Relaxed surfaces of Sc7In3N2 (I4/mmm)

Miller indices refer to the conventional cell with roughly a = 4.4 Å, c = 23.6 Å. A slab's termination, or an adsorbate's site, needn't be the most stable one. Unless it was free, the lattice is the bulk crystal's, which may come from another functional.

A (001) slab (3 In, 2 N and 7 Sc atoms), relaxed in r2SCAN:
12
Lattice="4.4146 0 0 0 4.4146 0 0 0 24.0981" pbc="T T F"
Sc 0 0 7.575
In 2.207 2.207 7.666
N 0 0 9.807
Sc 2.207 0 9.785
Sc 0 2.207 9.785
Sc 0 0 12.049
In 2.207 2.207 12.049
N 0 0 14.291
Sc 2.207 0 14.313
Sc 0 2.207 14.313
In 2.207 2.207 16.432
Sc 0 0 16.523
